Relaxed structures from a DFT study of the hcp Ru(0001) / 7.1 Cl atoms per nm² / fcc Rh(111) junction

They can include metastable forms and reference structures, such as a clean host or a free molecule. Learned potentials proposed many of the starting structures, and made any amorphous part.

The stack (Cl4Rh48Ru45), relaxed in r2SCAN under constraints:
97
Lattice="8.0875 0 0 -4.0438 7.004 0 0 0 35" pbc="T T F"
Ru 0 1.556 6.5
Ru 2.696 1.556 6.5
Ru 5.392 1.556 6.5
Ru -1.348 3.891 6.5
Ru 1.348 3.891 6.5
Ru 4.044 3.891 6.5
Ru -2.696 6.226 6.5
Ru 0 6.226 6.5
Ru 2.696 6.226 6.5
Ru 0 0 8.635
Ru 2.696 0 8.635
Ru 5.392 0 8.635
Ru -1.348 2.335 8.635
Ru 1.348 2.335 8.635
Ru 4.044 2.335 8.635
Ru -2.696 4.669 8.635
Ru 0 4.669 8.635
Ru 2.696 4.669 8.635
Ru 0 1.557 10.764
Ru 2.695 1.562 10.757
Ru 5.397 1.552 10.757
Ru -1.347 3.888 10.764
Ru 1.346 3.889 10.764
Ru 4.044 3.89 10.777
Ru -2.696 6.226 10.777
Ru -0.006 6.222 10.758
Ru 2.695 6.224 10.777
Ru 2.7 0.015 12.926
Ru 8.081 0.005 12.924
Ru 1.355 2.333 12.911
Ru 4.054 2.322 12.925
Ru 6.735 2.328 12.912
Ru -2.69 4.671 12.923
Ru -0.004 4.677 12.912
Ru 2.695 4.661 12.922
Ru 1.333 7.001 12.925
Ru 5.417 1.521 15.012
Ru 0.009 1.562 14.967
Ru 2.711 1.593 15.012
Ru -1.347 3.877 14.967
Ru 1.336 3.895 14.967
Ru 4.037 3.876 14.986
Ru -2.682 6.226 14.985
Ru -0.043 6.221 15.012
Ru 2.688 6.233 14.984
Cl 4.043 5.446 16.867
Rh 2.663 0.23 17.259
Cl 0.573 1.383 17.302
Rh 4.259 2.246 17.257
Cl -1.786 3.478 17.302
Cl 1.207 4.475 17.3
Rh 1.163 6.86 17.257
Rh -0.007 1.541 19.596
Rh 5.393 1.526 19.557
Rh 2.725 1.577 19.556
Rh -1.361 3.909 19.595
Rh 1.368 3.897 19.595
Rh 4.044 3.882 19.581
Rh -2.685 6.236 19.582
Rh -0.029 6.244 19.555
Rh 2.685 6.235 19.579
Rh 2.693 0.008 21.748
Rh 8.08 0 21.748
Rh -1.345 2.336 21.737
Rh 1.349 2.342 21.737
Rh 4.05 2.34 21.748
Rh -2.695 4.681 21.748
Rh -0.003 4.672 21.737
Rh 2.703 4.668 21.748
Rh 1.346 7.001 21.748
Rh 1.343 0.776 23.942
Rh 4.044 0.78 23.922
Rh 6.738 0.779 23.937
Rh 0.001 3.115 23.941
Rh 2.698 3.114 23.937
Rh 5.392 3.122 23.942
Rh 1.354 5.446 23.941
Rh 4.044 5.449 23.943
Rh -1.348 5.451 23.936
Rh 0 1.557 26.111
Rh 2.696 1.557 26.111
Rh 5.392 1.557 26.111
Rh -1.348 3.892 26.111
Rh 1.348 3.892 26.111
Rh 4.044 3.892 26.111
Rh -2.696 6.226 26.111
Rh 0 6.226 26.111
Rh 2.696 6.226 26.111
Rh 0 0.001 28.302
Rh 2.696 0.001 28.302
Rh 5.392 0.001 28.302
Rh -1.348 2.335 28.302
Rh 1.348 2.335 28.302
Rh 4.044 2.335 28.302
Rh -2.696 4.67 28.302
Rh 0 4.67 28.302
Rh 2.696 4.67 28.302

The stack (Cl4Rh48Ru45), relaxed in r2SCAN under constraints:
97
Lattice="8.0875 0 0 -4.0438 7.004 0 0 0 35" pbc="T T F"
Ru 0 1.556 6.5
Ru 2.696 1.556 6.5
Ru 5.392 1.556 6.5
Ru -1.348 3.891 6.5
Ru 1.348 3.891 6.5
Ru 4.044 3.891 6.5
Ru -2.696 6.226 6.5
Ru 0 6.226 6.5
Ru 2.696 6.226 6.5
Ru 0 0 8.635
Ru 2.696 0 8.635
Ru 5.392 0 8.635
Ru -1.348 2.335 8.635
Ru 1.348 2.335 8.635
Ru 4.044 2.335 8.635
Ru -2.696 4.669 8.635
Ru 0 4.669 8.635
Ru 2.696 4.669 8.635
Ru 0.001 1.558 10.764
Ru 2.695 1.562 10.757
Ru 5.397 1.552 10.757
Ru -1.347 3.888 10.765
Ru 1.346 3.889 10.765
Ru 4.045 3.89 10.777
Ru -2.696 6.226 10.777
Ru -0.005 6.222 10.757
Ru 2.696 6.224 10.777
Ru 2.701 0.015 12.925
Ru 8.082 0.005 12.924
Ru 1.356 2.334 12.912
Ru 4.054 2.323 12.924
Ru 6.735 2.328 12.913
Ru -2.69 4.671 12.923
Ru -0.004 4.678 12.913
Ru 2.695 4.661 12.923
Ru 1.333 7.002 12.924
Ru 5.416 1.52 15.011
Ru 0.01 1.563 14.969
Ru 2.713 1.592 15.01
Ru -1.346 3.876 14.968
Ru 1.336 3.896 14.968
Ru 4.037 3.876 14.985
Ru -2.68 6.226 14.984
Ru -0.042 6.223 15.01
Ru 2.688 6.235 14.984
Cl 4.046 5.447 16.858
Rh 2.661 0.232 17.262
Cl 0.571 1.378 17.304
Rh 4.258 2.248 17.259
Cl -1.79 3.481 17.304
Cl 1.214 4.478 17.302
Rh 1.164 6.861 17.261
Rh -0.018 1.545 19.589
Rh 5.381 1.533 19.556
Rh 2.717 1.566 19.557
Rh -1.359 3.913 19.59
Rh 1.362 3.888 19.59
Rh 4.039 3.879 19.593
Rh -2.69 6.235 19.592
Rh -0.024 6.247 19.554
Rh 2.679 6.234 19.591
Rh 4.039 0.78 21.748
Rh 6.739 0.777 21.739
Rh -0.005 3.115 21.733
Rh 2.691 3.12 21.74
Rh -1.357 5.447 21.739
Rh 4.039 5.45 21.744
Rh 1.347 0.783 21.759
Rh 5.388 3.109 21.759
Rh 1.338 5.451 21.759
Rh 2.693 0.007 23.941
Rh 5.384 0.002 23.94
Rh 1.347 2.338 23.929
Rh 4.041 2.335 23.941
Rh 6.734 2.333 23.929
Rh -0.008 4.677 23.929
Rh 8.085 0.001 23.952
Rh 2.691 4.675 23.953
Rh 5.384 4.671 23.952
Rh -0.005 1.561 26.114
Rh 2.691 1.561 26.114
Rh 5.387 1.561 26.114
Rh -1.353 3.896 26.114
Rh 1.343 3.896 26.114
Rh 4.039 3.896 26.114
Rh -2.7 6.231 26.114
Rh -0.005 6.231 26.114
Rh 2.691 6.231 26.114
Rh 1.343 0.783 28.304
Rh 4.039 0.783 28.304
Rh 6.735 0.783 28.304
Rh -0.005 3.118 28.304
Rh 2.691 3.118 28.304
Rh 5.387 3.118 28.304
Rh -1.353 5.452 28.304
Rh 1.343 5.452 28.304
Rh 4.039 5.452 28.304

The stack (Cl4Rh48Ru45), relaxed in r2SCAN under constraints:
97
Lattice="8.0875 0 0 -4.0438 7.004 0 0 0 35" pbc="T T F"
Ru 0 1.556 6.5
Ru 2.696 1.556 6.5
Ru 5.392 1.556 6.5
Ru -1.348 3.891 6.5
Ru 1.348 3.891 6.5
Ru 4.044 3.891 6.5
Ru -2.696 6.226 6.5
Ru 0 6.226 6.5
Ru 2.696 6.226 6.5
Ru 0 0 8.635
Ru 2.696 0 8.635
Ru 5.392 0 8.635
Ru -1.348 2.335 8.635
Ru 1.348 2.335 8.635
Ru 4.044 2.335 8.635
Ru -2.696 4.669 8.635
Ru 0 4.669 8.635
Ru 2.696 4.669 8.635
Ru 5.393 1.547 10.757
Ru -0.003 1.558 10.782
Ru 2.696 1.553 10.782
Ru -1.342 3.887 10.76
Ru 1.352 3.892 10.782
Ru 4.037 3.887 10.76
Ru -2.695 6.232 10.76
Ru 0.006 6.23 10.757
Ru 2.689 6.227 10.757
Ru 5.392 0 12.915
Ru -1.354 2.345 12.918
Ru 4.043 2.338 12.923
Ru -2.696 4.669 12.862
Ru -0.003 4.666 12.923
Ru 2.709 4.669 12.918
Ru -4.04 7.003 12.922
Ru -1.355 6.993 12.918
Ru 1.348 2.334 12.956
Ru 5.383 1.542 14.965
Ru 0.016 1.586 15.016
Ru 2.66 1.552 15.017
Ru -1.295 3.861 14.991
Ru 1.367 3.86 15.016
Ru 3.992 3.859 14.992
Ru 0.017 6.224 14.965
Ru 2.688 6.239 14.965
Ru -2.698 6.285 14.993
Cl -2.696 4.668 16.776
Rh 1.145 0.858 17.308
Cl 4.817 1.739 17.308
Rh 2.731 2.895 17.309
Rh 0.174 3.25 17.31
Cl 0.132 5.632 17.306
Cl 3.145 6.634 17.307
Rh 2.676 1.543 19.58
Rh 0.007 1.581 19.579
Rh 5.409 1.568 19.601
Rh -1.331 3.884 19.603
Rh 1.375 3.871 19.578
Rh 4.038 3.88 19.604
Rh -2.693 6.237 19.606
Rh -0.013 6.228 19.601
Rh 2.707 6.205 19.602
Rh 1.352 7.002 21.747
Rh 0.003 0.002 21.776
Rh -1.349 2.335 21.756
Rh 1.352 2.332 21.766
Rh 4.045 2.329 21.776
Rh -2.692 4.666 21.753
Rh 0.008 4.667 21.776
Rh 2.705 4.671 21.755
Rh -1.342 6.995 21.757
Rh 4.043 0.774 23.945
Rh 6.745 0.78 23.946
Rh 1.356 5.44 23.945
Rh 1.349 0.777 23.956
Rh 0.007 3.111 23.956
Rh 2.699 3.106 23.957
Rh 5.394 3.112 23.97
Rh -1.345 5.441 23.97
Rh 4.051 5.446 23.97
Rh 0.004 1.551 26.13
Rh 2.7 1.551 26.13
Rh 5.396 1.551 26.13
Rh -1.344 3.886 26.13
Rh 1.352 3.886 26.13
Rh 4.048 3.886 26.13
Rh -2.692 6.221 26.13
Rh 0.004 6.221 26.13
Rh 2.7 6.221 26.13
Rh -1.344 2.33 28.321
Rh 1.352 2.33 28.321
Rh 4.048 2.33 28.321
Rh -2.692 4.664 28.321
Rh 0.004 4.664 28.321
Rh 2.7 4.664 28.321
Rh -4.04 6.999 28.321
Rh -1.344 6.999 28.321
Rh 1.352 6.999 28.321

The stack (Cl4Rh48Ru45), relaxed in r2SCAN under constraints:
97
Lattice="8.0875 0 0 -4.0438 7.004 0 0 0 35" pbc="T T F"
Ru 0 1.556 6.5
Ru 2.696 1.556 6.5
Ru 5.392 1.556 6.5
Ru -1.348 3.891 6.5
Ru 1.348 3.891 6.5
Ru 4.044 3.891 6.5
Ru -2.696 6.226 6.5
Ru 0 6.226 6.5
Ru 2.696 6.226 6.5
Ru 0 0 8.635
Ru 2.696 0 8.635
Ru 5.392 0 8.635
Ru -1.348 2.335 8.635
Ru 1.348 2.335 8.635
Ru 4.044 2.335 8.635
Ru -2.696 4.669 8.635
Ru 0 4.669 8.635
Ru 2.696 4.669 8.635
Ru 0 1.556 10.754
Ru 2.695 1.557 10.763
Ru 5.392 1.557 10.763
Ru -1.348 3.889 10.763
Ru 1.348 3.889 10.763
Ru 4.044 3.89 10.773
Ru -2.697 6.225 10.763
Ru 0 6.226 10.761
Ru 2.697 6.225 10.763
Ru 0 0.012 12.914
Ru -1.338 2.329 12.914
Ru 1.338 2.329 12.914
Ru 4.043 2.32 12.921
Ru -2.684 4.676 12.921
Ru 0 4.676 12.918
Ru 2.684 4.676 12.92
Ru -1.344 7.001 12.918
Ru 1.344 7.001 12.917
Ru 4.044 3.889 14.919
Ru 0 1.555 15.008
Ru 2.683 1.554 14.996
Ru 5.404 1.554 14.996
Ru -1.34 3.88 14.996
Ru 1.339 3.88 14.996
Ru -2.703 6.236 14.996
Ru 0 6.225 15.041
Ru 2.702 6.236 14.996
Cl 2.513 3.007 16.972
Cl 5.573 3.007 16.971
Cl 4.043 5.655 16.973
Rh 0 4.766 17.188
Rh -1.267 6.958 17.185
Rh 1.267 6.957 17.185
Cl -0.001 1.555 17.509
Rh 1.388 0.756 19.4
Rh 4.044 0.789 19.385
Rh 6.7 0.756 19.4
Rh 2.696 3.114 19.393
Rh 5.392 3.114 19.393
Rh 0 3.159 19.4
Rh -1.356 5.443 19.384
Rh 1.356 5.443 19.384
Rh 4.044 5.449 19.394
Rh 2.685 0.007 21.557
Rh 5.402 0.007 21.558
Rh 1.352 2.337 21.587
Rh 4.044 2.343 21.559
Rh 6.736 2.337 21.587
Rh 0 4.656 21.558
Rh 2.701 4.666 21.56
Rh 5.386 4.666 21.56
Rh 4.044 7.001 21.587
Rh 0 1.558 23.766
Rh 2.698 1.556 23.761
Rh 5.39 1.556 23.761
Rh -1.346 3.896 23.76
Rh 1.346 3.896 23.76
Rh 4.044 3.893 23.77
Rh -2.692 6.228 23.761
Rh 0 6.228 23.764
Rh 2.693 6.228 23.761
Rh 1.348 0.782 25.935
Rh 4.044 0.782 25.935
Rh 6.74 0.782 25.935
Rh 0 3.117 25.935
Rh 2.696 3.117 25.935
Rh 5.392 3.117 25.935
Rh -1.348 5.451 25.935
Rh 1.348 5.451 25.935
Rh 4.044 5.451 25.935
Rh 0 0.004 28.126
Rh 2.696 0.004 28.126
Rh 5.392 0.004 28.126
Rh -1.348 2.338 28.126
Rh 1.348 2.338 28.126
Rh 4.044 2.338 28.126
Rh -2.696 4.673 28.126
Rh 0 4.673 28.126
Rh 2.696 4.673 28.126

The stack (Cl4Rh47Ru46), relaxed in r2SCAN under constraints:
97
Lattice="8.0875 0 0 -4.0438 7.004 0 0 0 35" pbc="T T F"
Ru 0 1.556 6.5
Ru 2.696 1.556 6.5
Ru 5.392 1.556 6.5
Ru -1.348 3.891 6.5
Ru 1.348 3.891 6.5
Ru 4.044 3.891 6.5
Ru -2.696 6.226 6.5
Ru 0 6.226 6.5
Ru 2.696 6.226 6.5
Ru 0 0 8.635
Ru 2.696 0 8.635
Ru 5.392 0 8.635
Ru -1.348 2.335 8.635
Ru 1.348 2.335 8.635
Ru 4.044 2.335 8.635
Ru -2.696 4.669 8.635
Ru 0 4.669 8.635
Ru 2.696 4.669 8.635
Ru 0 1.557 10.763
Ru 2.695 1.561 10.755
Ru 5.397 1.553 10.756
Ru -1.347 3.888 10.762
Ru 1.347 3.889 10.76
Ru 4.045 3.889 10.779
Ru -2.696 6.226 10.778
Ru -0.006 6.222 10.756
Ru 2.695 6.223 10.778
Ru 2.702 0.016 12.924
Ru 8.08 0.005 12.918
Ru 1.359 2.336 12.909
Ru 4.054 2.323 12.929
Ru 6.731 2.331 12.91
Ru -2.691 4.67 12.922
Ru -0.002 4.679 12.909
Ru 2.697 4.66 12.92
Ru 1.329 7.002 12.921
Ru 5.424 1.522 15.031
Ru 0.009 1.563 14.959
Ru 2.71 1.601 15.029
Ru -1.344 3.88 14.962
Ru 1.335 3.896 14.964
Ru 4.044 3.873 15.011
Ru -2.683 6.229 14.977
Ru -0.046 6.217 15.012
Ru 2.686 6.237 14.98
Cl 4.041 5.44 16.866
Rh 2.662 0.218 17.246
Ru 4.224 2.244 17.233
Rh 1.18 6.917 17.236
Cl 0.564 1.362 17.287
Cl -1.789 3.475 17.291
Cl 1.199 4.473 17.288
Rh 5.41 1.523 19.504
Rh 2.742 1.587 19.504
Rh 4.062 3.875 19.519
Rh -0.022 6.242 19.529
Rh 2.696 6.237 19.55
Rh 0.005 1.542 19.576
Rh -1.348 3.913 19.571
Rh 1.38 3.897 19.57
Rh -2.676 6.238 19.559
Rh 0.005 0 21.723
Rh 2.706 0.012 21.719
Rh -1.336 2.338 21.709
Rh 1.364 2.343 21.709
Rh 4.063 2.343 21.712
Rh -2.683 4.682 21.72
Rh 0.011 4.674 21.708
Rh 2.719 4.668 21.714
Rh 1.357 7.002 21.719
Rh 1.356 0.778 23.912
Rh 4.057 0.784 23.891
Rh 6.75 0.782 23.908
Rh 0.013 3.117 23.911
Rh 2.711 3.116 23.906
Rh 5.404 3.123 23.911
Rh 1.366 5.449 23.913
Rh -1.334 5.453 23.908
Rh 4.056 5.451 23.913
Rh 0.013 1.56 26.081
Rh 2.709 1.56 26.081
Rh 5.404 1.56 26.081
Rh -1.335 3.894 26.081
Rh 1.361 3.894 26.081
Rh 4.057 3.894 26.081
Rh -2.683 6.229 26.081
Rh 0.013 6.229 26.081
Rh 2.709 6.229 26.081
Rh 0.013 0.003 28.271
Rh 2.709 0.003 28.271
Rh 5.404 0.003 28.271
Rh -1.335 2.338 28.271
Rh 1.361 2.338 28.271
Rh 4.057 2.338 28.271
Rh -2.683 4.672 28.271
Rh 0.013 4.672 28.271
Rh 2.709 4.672 28.271

The stack (Cl4Rh48Ru45), relaxed in r2SCAN under constraints:
97
Lattice="8.0875 0 0 -4.0438 7.004 0 0 0 35" pbc="T T F"
Ru 0 1.556 6.5
Ru 2.696 1.556 6.5
Ru 5.392 1.556 6.5
Ru -1.348 3.891 6.5
Ru 1.348 3.891 6.5
Ru 4.044 3.891 6.5
Ru -2.696 6.226 6.5
Ru 0 6.226 6.5
Ru 2.696 6.226 6.5
Ru 0 0 8.635
Ru 2.696 0 8.635
Ru 5.392 0 8.635
Ru -1.348 2.335 8.635
Ru 1.348 2.335 8.635
Ru 4.044 2.335 8.635
Ru -2.696 4.669 8.635
Ru 0 4.669 8.635
Ru 2.696 4.669 8.635
Ru 0 1.556 10.779
Ru 2.696 1.553 10.755
Ru 5.392 1.556 10.779
Ru -1.348 3.891 10.761
Ru 1.346 3.892 10.755
Ru 4.046 3.892 10.755
Ru -2.695 6.224 10.76
Ru 0 6.224 10.76
Ru 2.696 6.225 10.78
Ru -1.348 2.346 12.918
Ru 1.356 2.34 12.925
Ru 4.036 2.34 12.925
Ru -2.692 4.67 12.912
Ru -0.003 4.67 12.912
Ru 2.696 4.66 12.926
Ru -4.036 6.998 12.918
Ru -1.348 7.002 12.914
Ru 1.34 6.998 12.918
Ru 2.696 1.533 15.006
Ru 0.011 1.561 14.983
Ru 5.381 1.561 14.983
Ru -1.348 3.899 14.993
Ru 1.328 3.902 15.006
Ru 4.064 3.901 15.006
Ru -2.688 6.22 14.991
Ru -0.008 6.22 14.991
Ru 2.696 6.211 14.984
Cl 6.74 0.779 16.872
Rh 1.435 2.387 17.141
Rh 3.955 2.386 17.141
Rh 2.697 4.566 17.141
Cl -1.346 3.678 17.426
Cl -2.882 6.337 17.423
Cl 0.185 6.34 17.423
Rh 2.696 3.114 19.347
Rh 1.344 0.801 19.403
Rh 4.048 0.801 19.403
Rh 6.74 0.78 19.423
Rh 0.018 3.099 19.402
Rh 5.375 3.099 19.401
Rh 1.369 5.442 19.399
Rh 4.023 5.442 19.399
Rh -1.347 5.447 19.517
Rh 2.696 0.002 21.614
Rh 5.4 0.005 21.598
Rh 8.08 0.005 21.598
Rh 1.343 2.331 21.554
Rh 4.05 2.332 21.553
Rh 6.74 2.328 21.598
Rh 0.004 4.669 21.614
Rh 2.696 4.677 21.553
Rh 5.389 4.668 21.614
Rh 0.004 1.561 23.781
Rh 2.696 1.563 23.781
Rh 5.389 1.561 23.781
Rh -1.348 3.893 23.788
Rh 1.352 3.892 23.781
Rh 4.04 3.892 23.781
Rh -2.696 6.229 23.788
Rh 0.001 6.229 23.788
Rh 2.696 6.225 23.781
Rh 1.348 0.782 25.954
Rh 4.044 0.782 25.954
Rh 6.74 0.782 25.954
Rh 0 3.117 25.954
Rh 2.696 3.117 25.954
Rh 5.392 3.117 25.954
Rh -1.348 5.451 25.954
Rh 1.348 5.451 25.954
Rh 4.044 5.451 25.954
Rh 0 0.004 28.145
Rh 2.696 0.004 28.145
Rh 5.392 0.004 28.145
Rh -1.348 2.338 28.145
Rh 1.348 2.338 28.145
Rh 4.044 2.338 28.145
Rh -2.696 4.673 28.145
Rh 0 4.673 28.145
Rh 2.696 4.673 28.145

The stack (Cl4Rh49Ru45), relaxed in r2SCAN under constraints:
98
Lattice="8.0875 0 0 -4.0438 7.004 0 0 0 35" pbc="T T F"
Ru 0 1.556 6.5
Ru 2.696 1.556 6.5
Ru 5.392 1.556 6.5
Ru -1.348 3.891 6.5
Ru 1.348 3.891 6.5
Ru 4.044 3.891 6.5
Ru -2.696 6.226 6.5
Ru 0 6.226 6.5
Ru 2.696 6.226 6.5
Ru 0 0 8.635
Ru 2.696 0 8.635
Ru 5.392 0 8.635
Ru -1.348 2.335 8.635
Ru 1.348 2.335 8.635
Ru 4.044 2.335 8.635
Ru -2.696 4.669 8.635
Ru 0 4.669 8.635
Ru 2.696 4.669 8.635
Ru -0.001 1.55 10.764
Ru 2.697 1.556 10.782
Ru 5.393 1.554 10.771
Ru -1.35 3.887 10.763
Ru 1.352 3.888 10.773
Ru 4.044 3.889 10.782
Ru -2.703 6.228 10.752
Ru 0.001 6.228 10.762
Ru 2.699 6.227 10.764
Ru 8.082 0.003 12.916
Ru -1.336 2.346 12.927
Ru 1.347 2.334 12.928
Ru 4.041 2.335 12.938
Ru -2.684 4.669 12.915
Ru -0.003 4.672 12.88
Ru 2.696 4.669 12.929
Ru -1.341 6.995 12.914
Ru 1.344 6.988 12.926
Ru 5.411 1.542 14.946
Ru -2.708 6.232 14.944
Ru 0.002 1.564 14.983
Ru 2.727 1.584 15.012
Ru 4.033 3.847 15.011
Ru -1.357 3.902 15.007
Ru 1.373 3.875 14.987
Ru -0.014 6.226 15.008
Ru 2.691 6.217 14.983
Rh 3.362 0.386 17.341
Cl 0.342 2.162 17.347
Rh 2.697 3.109 17.338
Rh 5.391 3.897 17.344
Rh -0.022 4.683 17.28
Cl 2.343 5.622 17.347
Cl 5.384 1.56 17.372
Cl -2.707 6.23 17.372
Rh 0.013 1.571 19.714
Rh 2.714 1.56 19.694
Rh -1.345 3.912 19.694
Rh 1.349 3.889 19.73
Rh 4.048 3.871 19.694
Rh -0.018 6.211 19.693
Rh 2.688 6.206 19.715
Rh 5.41 1.545 19.772
Rh -2.703 6.228 19.773
Rh 2.704 0.002 21.891
Rh 8.078 0.006 21.875
Rh -1.339 2.337 21.888
Rh 1.356 2.331 21.892
Rh 4.048 2.332 21.896
Rh 0.006 4.665 21.886
Rh 2.702 4.663 21.892
Rh 5.393 4.66 21.891
Rh 1.35 6.993 21.888
Rh 1.353 0.773 24.077
Rh 4.047 0.777 24.081
Rh 6.743 0.774 24.084
Rh 0.003 3.109 24.089
Rh 2.695 3.111 24.081
Rh 5.393 3.107 24.081
Rh -1.344 5.443 24.089
Rh 1.351 5.443 24.089
Rh 4.048 5.442 24.076
Rh 0.004 1.551 26.256
Rh 2.699 1.551 26.256
Rh 5.395 1.551 26.256
Rh -1.344 3.885 26.256
Rh 1.352 3.885 26.256
Rh 4.047 3.885 26.256
Rh -2.692 6.22 26.256
Rh 0.004 6.22 26.256
Rh 2.699 6.22 26.256
Rh -1.344 2.329 28.447
Rh 1.352 2.329 28.447
Rh 4.047 2.329 28.447
Rh -2.692 4.663 28.447
Rh 0.004 4.663 28.447
Rh 2.699 4.663 28.447
Rh -4.04 6.998 28.447
Rh -1.344 6.998 28.447
Rh 1.352 6.998 28.447

The stack (Cl4Rh47Ru46), relaxed in r2SCAN under constraints:
97
Lattice="8.0875 0 0 -4.0438 7.004 0 0 0 35" pbc="T T F"
Ru 0 1.556 6.5
Ru 2.696 1.556 6.5
Ru 5.392 1.556 6.5
Ru -1.348 3.891 6.5
Ru 1.348 3.891 6.5
Ru 4.044 3.891 6.5
Ru -2.696 6.226 6.5
Ru 0 6.226 6.5
Ru 2.696 6.226 6.5
Ru 0 0 8.635
Ru 2.696 0 8.635
Ru 5.392 0 8.635
Ru -1.348 2.335 8.635
Ru 1.348 2.335 8.635
Ru 4.044 2.335 8.635
Ru -2.696 4.669 8.635
Ru 0 4.669 8.635
Ru 2.696 4.669 8.635
Ru -0.001 1.561 10.756
Ru 2.701 1.552 10.755
Ru 5.392 1.557 10.762
Ru -1.35 3.889 10.764
Ru 1.349 3.89 10.778
Ru 4.045 3.889 10.761
Ru -2.701 6.222 10.756
Ru 0 6.224 10.777
Ru 2.696 6.226 10.779
Ru 0.005 0.015 12.929
Ru 5.388 0.005 12.923
Ru -1.341 2.33 12.911
Ru 1.359 2.319 12.921
Ru 4.037 2.329 12.91
Ru -0.001 4.66 12.918
Ru 2.702 4.673 12.921
Ru 5.384 4.68 12.911
Ru -1.365 7.003 12.922
Ru 2.726 1.519 15.012
Ru 0.013 1.597 15.03
Ru 5.397 1.565 14.965
Ru -1.361 3.896 14.962
Ru 1.339 3.872 14.982
Ru 4.045 3.874 14.966
Ru -2.743 6.217 15.028
Ru -0.01 6.231 14.976
Ru 2.711 6.232 15.009
Cl 1.356 5.448 16.856
Ru -0.016 0.2 17.233
Rh 1.506 2.233 17.238
Rh -1.519 6.865 17.248
Cl 5.967 1.377 17.294
Cl 3.607 3.475 17.291
Cl -1.458 4.477 17.29
Rh 2.684 1.531 19.531
Rh 0.019 1.57 19.505
Rh 2.702 6.247 19.535
Rh -2.741 6.253 19.503
Rh 5.366 1.55 19.566
Rh -1.34 3.891 19.572
Rh 1.337 3.881 19.567
Rh 4.03 3.915 19.566
Rh -0.02 6.238 19.572
Rh 1.339 0.783 21.715
Rh 4.04 0.781 21.715
Rh 6.739 0.788 21.726
Rh -0.008 3.127 21.718
Rh 2.687 3.116 21.731
Rh 5.384 3.121 21.709
Rh -1.361 5.456 21.732
Rh 1.341 5.454 21.716
Rh 4.03 5.455 21.706
Rh -0.007 0.012 23.91
Rh 2.683 0.007 23.912
Rh 5.385 0.006 23.923
Rh 1.342 2.34 23.912
Rh 4.033 2.337 23.902
Rh 6.735 2.341 23.901
Rh -0.009 4.678 23.928
Rh 2.685 4.677 23.924
Rh 5.379 4.682 23.901
Rh -0.009 1.566 26.085
Rh 2.687 1.566 26.085
Rh 5.383 1.566 26.085
Rh -1.357 3.901 26.085
Rh 1.339 3.901 26.085
Rh 4.035 3.901 26.085
Rh -2.705 6.235 26.085
Rh -0.009 6.235 26.085
Rh 2.687 6.235 26.085
Rh 1.339 0.788 28.276
Rh 4.035 0.788 28.276
Rh 6.731 0.788 28.276
Rh -0.009 3.122 28.276
Rh 2.687 3.122 28.276
Rh 5.383 3.122 28.276
Rh -1.357 5.457 28.276
Rh 1.339 5.457 28.276
Rh 4.035 5.457 28.276

The stack (Cl4Rh48Ru45), relaxed in r2SCAN under constraints:
97
Lattice="8.0875 0 0 -4.0438 7.004 0 0 0 35" pbc="T T F"
Ru 0 1.556 6.5
Ru 2.696 1.556 6.5
Ru 5.392 1.556 6.5
Ru -1.348 3.891 6.5
Ru 1.348 3.891 6.5
Ru 4.044 3.891 6.5
Ru -2.696 6.226 6.5
Ru 0 6.226 6.5
Ru 2.696 6.226 6.5
Ru 0 0 8.635
Ru 2.696 0 8.635
Ru 5.392 0 8.635
Ru -1.348 2.335 8.635
Ru 1.348 2.335 8.635
Ru 4.044 2.335 8.635
Ru -2.696 4.669 8.635
Ru 0 4.669 8.635
Ru 2.696 4.669 8.635
Ru 0 1.555 10.764
Ru 2.696 1.556 10.773
Ru 5.391 1.555 10.764
Ru -1.348 3.891 10.761
Ru 1.348 3.891 10.764
Ru 4.043 3.891 10.764
Ru -2.696 6.226 10.764
Ru 0 6.226 10.764
Ru 2.696 6.226 10.754
Ru -1.348 2.341 12.921
Ru 1.336 2.341 12.921
Ru 4.055 2.341 12.921
Ru -2.692 4.667 12.92
Ru -0.004 4.667 12.92
Ru 2.696 4.68 12.912
Ru -1.348 6.989 12.922
Ru 1.357 6.998 12.912
Ru 4.034 6.999 12.912
Ru 2.696 1.554 14.92
Ru -0.008 1.544 14.994
Ru 5.399 1.545 14.994
Ru -1.348 3.889 15.043
Ru 1.355 3.901 14.995
Ru 4.036 3.901 14.995
Ru -2.708 6.224 14.995
Ru 0.012 6.224 14.996
Ru 2.696 6.224 15.006
Cl 1.168 0.673 16.975
Cl 4.224 0.675 16.975
Cl 2.694 3.32 16.976
Rh -1.35 2.428 17.19
Rh -2.616 4.628 17.188
Rh -0.077 4.623 17.187
Cl 2.695 6.226 17.461
Rh 1.349 0.78 19.399
Rh 4.043 0.779 19.399
Rh 6.74 0.803 19.413
Rh 0.006 3.109 19.377
Rh 2.696 3.114 19.4
Rh 5.386 3.109 19.377
Rh 1.328 5.435 19.411
Rh 4.065 5.435 19.412
Rh -1.347 5.455 19.377
Rh -0.003 1.558 21.571
Rh 2.696 1.557 21.554
Rh 5.395 1.558 21.571
Rh -1.348 3.892 21.576
Rh 1.345 3.894 21.571
Rh 4.047 3.894 21.571
Rh -2.696 6.223 21.57
Rh 0.001 6.223 21.57
Rh 2.696 6.225 21.613
Rh 0.003 0.001 23.784
Rh 2.696 0 23.757
Rh 5.39 0.001 23.784
Rh -1.348 2.334 23.76
Rh 1.348 2.335 23.758
Rh 4.044 2.335 23.758
Rh -2.696 4.67 23.76
Rh 0.001 4.67 23.76
Rh 2.696 4.667 23.784
Rh 1.348 0.776 25.94
Rh 4.044 0.776 25.94
Rh 6.74 0.776 25.94
Rh 0 3.111 25.94
Rh 2.696 3.111 25.94
Rh 5.392 3.111 25.94
Rh -1.348 5.445 25.94
Rh 1.348 5.445 25.94
Rh 4.044 5.445 25.94
Rh 0 1.554 28.13
Rh 2.696 1.554 28.13
Rh 5.392 1.554 28.13
Rh -1.348 3.889 28.13
Rh 1.348 3.889 28.13
Rh 4.044 3.889 28.13
Rh -2.696 6.224 28.13
Rh 0 6.224 28.13
Rh 2.696 6.224 28.13
